Relaxed point defects in Y4Si3 (I-43d)

Each is one defect in a periodic cell, named by the atoms that it adds and removes. Nearby atoms may have rearranged, and its site needn't be the most stable one. Unless it was free, the lattice is the bulk crystal's, which may come from another functional.

One interstitial Cl atom (ClSi30Y40), relaxed in r2SCAN with the lattice free:
71
Lattice="0.0051 -8.7882 -0.0275 -0.0232 8.8156 8.8466 -22.2114 -22.0267 -22.0711" pbc="T T T"
Si -22.216 -19.747 -18.652
Y -21.67 -22.589 -18.267
Si -19.892 -25.295 -17.74
Y -18.299 -22.585 -17.171
Si -17.581 -19.839 -16.635
Y -20.289 -19.44 -16.291
Si -21.116 -22.045 -15.481
Y -20.377 -15.951 -14.923
Si -22.035 -18.195 -14.691
Si -17.675 -15.381 -14.372
Y -18.332 -21.426 -13.884
Y -17.16 -18.174 -13.889
Si -20.058 -18.616 -13.373
Si -15.548 -20.884 -13.32
Y -21.693 -21.229 -12.775
Y -13.91 -18.166 -12.735
Si -13.34 -15.398 -12.19
Y -19.433 -15.876 -11.656
Y -16.127 -14.816 -11.682
Si -16.693 -17.591 -11.124
Si -18.914 -13.129 -11.077
Y -19.419 -19.135 -10.615
Y -16.143 -11.566 -10.508
Si -13.344 -10.998 -9.992
Y -13.914 -17.016 -9.483
Y -12.762 -13.778 -9.465
Si -11.134 -16.486 -8.887
Si -15.545 -14.305 -8.9
Y -17.149 -17.007 -8.33
Y -8.344 -17.003 -8.309
Y -9.526 -13.762 -8.3
Si -8.94 -10.987 -7.778
Y -14.887 -11.577 -7.252
Y -11.703 -10.394 -7.255
Si -12.249 -13.18 -6.675
Si -14.442 -8.786 -6.669
Y -14.945 -14.802 -6.109
Y -6.169 -14.832 -6.099
Y -11.72 -7.173 -6.077
Si -8.951 -6.587 -5.548
Y -9.598 -12.608 -5.057
Y -8.357 -9.365 -5.018
Si -6.881 -12.045 -4.479
Si -11.152 -9.874 -4.466
Y -4.211 -12.563 -4.05
Y -12.798 -12.59 -3.885
Y -5.07 -9.333 -3.822
Si -4.521 -6.583 -3.333
Y -10.573 -7.153 -2.823
Y -7.315 -6.005 -2.818
Si -7.848 -8.769 -2.241
Si -10.059 -4.382 -2.233
Y -10.57 -10.395 -1.684
Y -7.308 -2.745 -1.639
Y -1.568 -1.655 -1.554
Si -4.523 -2.139 -1.096
Y -5.077 -8.177 -0.577
Y -4.064 -4.925 -0.585
Si -2.308 -7.681 0.046
Si -6.778 -5.477 -0.023
Y -0.726 -4.818 1.051
Si -0.03 -2.045 1.171
Y -6.189 -2.732 1.605
Y -2.85 -1.584 1.682
Si -3.502 -4.369 2.166
Si -5.61 0.017 2.229
Y -2.876 1.644 2.895
Y -0.499 -3.804 4.228
Si -2.251 -1.02 4.5
Y -1.56 1.728 6.17
Cl -2.205 4.533 6.339
